Relaxed surfaces of ZnAgGaS3 (I-42d)

Miller indices refer to the conventional cell with roughly a = 5.6 Å, c = 31.4 Å. A slab's termination, or an adsorbate's site, needn't be the most stable one. Unless it was free, the lattice is the bulk crystal's, which may come from another functional.

A (103) slab (12 Ag, 12 Ga, 36 S and 12 Zn atoms), relaxed in r2SCAN+rVV10 with the first 32 atoms held:
72
Lattice="5.5859 0 0 -2.7929 17.8901 0 0 0 29.7192" pbc="T T F"
Zn 0 8.291 11.456
Ag 2.793 14.332 11.497
S 1.526 6.58 12.01
S 4.319 0.403 12.135
S -1.243 12.437 12.073
Ag 2.793 10.541 12.649
Ag 0 4.733 12.73
Zn 0 16.582 12.689
S 1.396 2.766 13.442
S -1.291 8.683 13.39
S 1.291 14.761 13.451
Ga 0 1.026 13.927
Zn 2.793 6.983 13.923
Ga 0 12.94 13.92
S -1.526 17.084 14.416
S 1.243 11.128 14.54
S 4.06 5.173 14.664
Ga 2.793 3.341 15.154
Ga 0 9.317 15.161
Zn 2.793 15.274 15.157
S 4.189 1.601 15.639
S 1.291 7.496 15.629
S -1.291 13.574 15.69
Zn 0 5.675 16.391
Ag 2.793 11.716 16.432
Ag 0 17.524 16.35
S 1.526 3.964 16.945
S -1.243 9.82 17.008
S 1.526 15.677 17.071
Ag 2.793 7.925 17.584
Zn 0 13.966 17.625
Ag 0 2.116 17.666
S 4.342 2.987 7.141
S 1.669 5.263 8.26
Zn 3.197 1.54 8.362
S -1.459 11.58 8.445
S 1.451 17.32 8.435
Ag 0.077 6.963 8.501
Ga 0.032 3.677 8.785
S 1.374 13.695 9.422
Zn 3.038 10.016 9.503
Ga 0.431 15.664 9.483
S 1.295 1.874 9.582
S 3.936 7.901 9.768
Ga -0.094 12.045 10.104
Zn 0.049 0.061 10.206
Ga 2.75 5.922 10.17
S 4.308 4.323 10.637
S 1.161 10.173 10.72
S -1.282 16.193 10.793
Ag 2.927 2.391 11.443
S 4.321 6.082 18.321
S 1.175 12.094 18.348
S 1.467 0.125 18.407
Zn 2.835 4.393 18.825
Ga -0.072 10.232 18.945
Ga 2.746 16.391 18.886
S -1.645 14.414 19.292
S 1.248 8.472 19.506
S 4.01 2.515 19.563
Zn 3.024 12.333 19.555
Ga -0.045 6.674 20.189
Ga 2.78 0.677 20.278
S 1.258 4.78 20.501
Ag 0.072 15.312 20.591
S -1.315 10.92 20.68
Zn 0.319 2.656 20.81
S 1.66 17.01 20.799
Ag 3.162 8.664 21.052
Ag 2.929 5.804 21.795
S 1.529 1.246 21.992
S -0.82 7.182 22.219

A (001) slab (4 Ag, 4 Ga, 12 S and 4 Zn atoms), relaxed in r2SCAN+rVV10 with the first 10 atoms held:
24
Lattice="5.5859 0 0 0 5.5859 0 0 0 30.2067" pbc="T T F"
Ga 2.793 2.793 12.462
Ag 0 0 12.556
S 4.084 1.526 13.851
S 1.502 4.06 13.851
Zn 2.793 0 15.103
Zn 0 2.793 15.103
S 1.267 1.291 16.355
S 4.319 4.295 16.355
Ga 0 0 17.745
Ag 2.793 2.793 17.65
Zn 0 0 8.282
S 3.928 1.327 8.372
S 1.658 4.259 8.372
Ag 0 2.793 9.619
Ga 2.793 0 9.857
S 1.527 1.412 11.148
S 4.059 4.174 11.148
S 4.218 1.257 19.067
S 1.368 4.329 19.067
Ga 2.793 0 20.364
Ag 0 2.793 20.617
Zn 0 0 21.791
S 1.683 1.35 21.833
S 3.903 4.236 21.833

A (001) slab (4 Ag, 4 Ga, 12 S and 4 Zn atoms), relaxed in r2SCAN+rVV10:
24
Lattice="5.5859 0 0 0 5.5859 0 0 0 30.2067" pbc="T T F"
S 0.828 4.096 6.877
Ag 2.614 4.756 8.331
Ga 0.363 3.129 8.703
S 1.425 1.467 9.798
S 4.307 4.107 9.957
Zn 0.03 0.118 11.104
Zn 2.806 2.761 11.203
S 4.146 1.305 12.448
S 1.51 4.366 12.368
Ag 0.074 2.854 13.729
Ga 2.821 0.005 13.779
S 1.582 1.396 15.103
S 4.037 4.189 15.103
Ga 2.821 2.788 16.428
Ag 0.074 5.525 16.478
S 4.146 1.487 17.759
S 1.51 4.013 17.839
Zn 2.806 0.032 19.004
Zn 0.03 2.675 19.103
S 4.307 4.272 20.25
S 1.425 1.326 20.408
Ga 0.363 5.249 21.504
Ag 2.614 3.623 21.875
S 0.828 4.283 23.33

A (110) slab (20 Ag, 20 Ga, 60 S and 20 Zn atoms), relaxed in r2SCAN+rVV10 with the first 48 atoms held:
120
Lattice="7.8996 0 0 -3.9498 15.8067 0 0 0 32.5068" pbc="T T F"
S 0.017 9.155 13.125
S 4.058 3.952 13.183
Ag 1.975 2.547 13.291
Ga 5.925 2.642 13.291
Zn -1.975 7.903 13.291
Zn 1.975 7.903 13.291
Ga -1.975 13.165 13.291
Ag 1.975 13.26 13.291
S -0.166 14.555 13.308
S 4.116 14.555 13.274
S -0.108 3.952 13.399
S 3.933 9.155 13.457
S 5.908 1.252 15.1
S 1.809 6.651 15.249
S -2.083 11.855 15.158
Zn 0 0 15.266
Zn 3.95 0 15.266
Ga 0 5.262 15.266
Ag 3.95 5.356 15.266
S 6.091 6.651 15.283
Ag 0 10.45 15.266
Ga 3.95 10.545 15.266
S 1.992 1.252 15.432
S 2.083 11.855 15.374
S 0.108 3.952 17.133
S 3.967 9.155 17.075
Ag 5.925 2.547 17.241
Ga 1.975 2.642 17.241
Zn -1.975 7.903 17.241
Zn 1.975 7.903 17.241
Ga 1.975 13.165 17.241
Ag -1.975 13.26 17.241
S 0.166 14.555 17.224
S 3.842 3.952 17.349
S 3.783 14.555 17.258
S -0.017 9.155 17.407
S 1.958 1.252 19.049
S 1.867 11.855 19.108
Zn 0 0 19.216
Zn 3.95 0 19.216
Ga 3.95 5.262 19.216
Ag 0 5.356 19.216
S 2.141 6.651 19.233
S 5.758 6.651 19.199
Ga 0 10.545 19.216
Ag 3.95 10.45 19.216
S -1.867 11.855 19.324
S 5.942 1.252 19.382
S -2.215 11.825 6.73
S 5.967 1.07 6.842
S 6.16 6.674 7.34
S 1.868 6.797 7.333
S 2.002 1.297 7.447
S 2.025 12.066 7.41
Zn 4.101 0.337 7.814
Ag 3.986 5.682 7.815
Ag -0.21 10.917 7.755
Ga 3.973 11.018 7.774
Zn 7.804 0.292 7.855
Ga 0.107 5.663 7.946
Ag 5.893 2.282 9.018
Ag -2.027 12.95 8.971
S 3.982 9.225 9.128
S 0.064 3.833 9.23
Ga 2.012 2.61 9.302
Zn -1.958 7.926 9.266
Zn 2.003 7.956 9.336
Ga 1.898 13.221 9.357
S 0.021 14.506 9.407
S 3.913 3.853 9.483
S -0.002 9.188 9.52
S 3.829 14.462 9.477
S 1.942 1.265 11.152
S 1.868 11.859 11.207
Ag -0.012 5.339 11.279
Ga 3.973 5.253 11.312
S 2.147 6.64 11.323
S 5.758 6.68 11.277
Ag 3.978 10.48 11.335
Ga -0.006 10.565 11.334
Zn 3.93 0.02 11.357
Zn 7.888 0.013 11.358
S 5.934 1.287 11.43
S -1.849 11.912 11.375
S 4.075 4.009 21.132
Zn 1.963 7.917 21.149
S 0.009 9.191 21.077
Ag 2.003 2.577 21.172
Ga 5.918 2.661 21.173
Zn 5.905 7.923 21.15
Ga -1.952 13.156 21.195
Ag 1.963 13.242 21.227
S 4.122 14.543 21.184
S -0.166 14.583 21.229
S -0.107 3.955 21.3
S 3.917 9.168 21.355
S 5.923 1.285 22.987
S 1.854 6.558 23.029
S -2.012 11.756 23.024
Ga -0.077 5.317 23.15
S 5.945 6.603 23.1
Zn 3.967 0.022 23.24
Zn 0.028 0.053 23.171
Ga 3.987 10.513 23.205
S 2.039 11.736 23.277
S 2.007 1.321 23.378
Ag 3.897 5.047 23.536
Ag -0.031 10.185 23.489
Ga 2.082 13.567 24.561
Ga 1.998 3.115 24.733
Zn -1.824 8.24 24.693
Zn 1.879 8.195 24.652
Ag -1.938 13.586 24.692
Ag 5.714 3.014 24.752
S 0.05 4.163 25.097
S 3.977 9.2 25.059
S 0.235 14.577 25.167
S 3.843 14.7 25.173
S 0.042 8.973 25.665
S 3.71 3.922 25.777
